Relaxed surfaces of ZnSiN2 (R-3m)

Miller indices refer to the conventional cell with roughly a = 2.9 Å, c = 14.6 Å. A slab's termination, or an adsorbate's site, needn't be the most stable one. Unless it was free, the lattice is the bulk crystal's, which may come from another functional.

A (01-12) slab (14 N, 7 Si and 7 Zn atoms), relaxed in r2SCAN with the first 14 atoms held:
28
Lattice="2.8186 0 0 0 5.2201 0 0 0 30.0306" pbc="T T F"
N 1.409 1.031 11.464
N 0 4.083 11.609
Zn 0 2.176 12.696
Si 1.409 4.786 12.696
N 0 0.27 13.783
N 1.409 3.322 13.928
Zn 1.409 1.415 15.015
Si 0 4.025 15.015
N 1.409 4.729 16.103
N 0 2.561 16.247
Zn 0 0.654 17.335
Si 1.409 3.264 17.335
N 0 3.968 18.422
N 1.409 1.8 18.567
N 0 5.161 6.985
Zn 0 3.27 7.278
Si 1.409 0.502 7.745
N 1.409 2.196 8.091
N 1.409 5.02 9.396
Zn 1.409 2.999 9.874
Si 0 0.207 10.483
Si 0 2.624 19.548
Zn 1.409 5.052 20.156
N 1.409 3.031 20.634
N 1.409 0.634 21.94
Si 1.409 2.328 22.286
Zn 0 4.781 22.753
N 0 2.89 23.046

A (10-14) slab (14 N, 7 Si and 7 Zn atoms), relaxed in r2SCAN:
28
Lattice="2.8186 0 0 0 5.9325 0 0 0 26.44" pbc="T T F"
Zn 0.096 1.928 6.685
N 0.096 3.741 6.847
N 0.096 0.16 7.141
Si 1.505 4.858 7.187
N 1.505 4.939 9.011
Si 0.096 0.313 9.141
Zn 0.096 3.188 9.084
N 1.505 1.576 9.266
N 0.096 0.326 11.043
Si 1.505 1.618 11.172
Zn 1.505 4.572 11.161
N 0.096 2.912 11.294
N 1.505 1.668 13.079
Si 0.096 2.957 13.209
Zn 0.096 5.923 13.209
N 1.505 4.245 13.339
N 0.096 3.002 15.124
Si 1.505 4.295 15.246
Zn 1.505 1.341 15.257
N 0.096 5.587 15.375
N 1.505 4.337 17.151
Zn 0.096 2.726 17.334
Si 0.096 5.6 17.277
N 1.505 0.974 17.407
Si 1.505 1.056 19.23
N 0.096 5.753 19.277
N 0.096 2.173 19.571
Zn 0.096 3.985 19.733
